Relaxed structures: Fm-3m KCl(100) on Cmcm SnSe(010)

1 cell of KCl(100) on 1 of SnSe(010), with [01-1] along [001]; the film is strained by −3.6% and −4.2% in the plane and +0.8% along its normal. The learned potential PET-MAD placed the film on the substrate, for up to three pairs of terminations. DFT then relaxed up to 6 Å on each side of the interface, with the rest of the substrate held and the rest of the film rigid, and the same atoms of each slab alone.

The interface (6 Cl, 6 K, 8 Se and 8 Sn atoms), relaxed in r2SCAN+rVV10:
28
Lattice="4.2284 0 0 0 4.2553 0 0 0 53.76" pbc="T T F"
Sn 0.921 4.089 7.104
Se 3.192 2.057 7.35
Se 1.073 4.179 9.805
Sn 3.019 1.94 10.053
Sn 1.057 2.128 13.041
Se 3.171 0 13.287
Se 1.057 2.128 15.747
Sn 3.171 0 15.993
Sn 1.057 0 18.91
Se 3.171 2.128 19.156
Se 1.057 0 21.616
Sn 3.171 2.128 21.862
Sn 1.159 2.516 24.821
Se 3.273 0.148 25.054
Se 1.165 2.259 27.538
Sn 3.283 0.4 27.762
K 1.185 3.59 30.897
Cl 3.299 1.479 30.98
K 3.297 1.47 34.09
Cl 1.183 3.597 34.059
Cl 3.294 1.472 37.218
K 1.18 3.6 37.218
K 3.294 1.472 40.364
Cl 1.18 3.6 40.364
Cl 3.299 1.477 43.511
K 1.187 3.605 43.51
K 3.295 1.475 46.633
Cl 1.18 3.603 46.656

The strained slab of Fm-3m KCl(100) alone (6 Cl and 6 K atoms), relaxed in r2SCAN+rVV10:
12
Lattice="4.2284 0 0 0 4.2553 0 0 0 28.8" pbc="T T F"
Cl 3.29 1.472 6.534
K 1.177 3.601 6.558
K 3.287 1.47 9.688
Cl 1.171 3.596 9.686
Cl 3.291 1.475 12.828
K 1.176 3.602 12.828
K 3.291 1.475 15.974
Cl 1.176 3.602 15.974
Cl 3.295 1.479 19.12
K 1.183 3.607 19.12
K 3.291 1.477 22.243
Cl 1.176 3.605 22.266
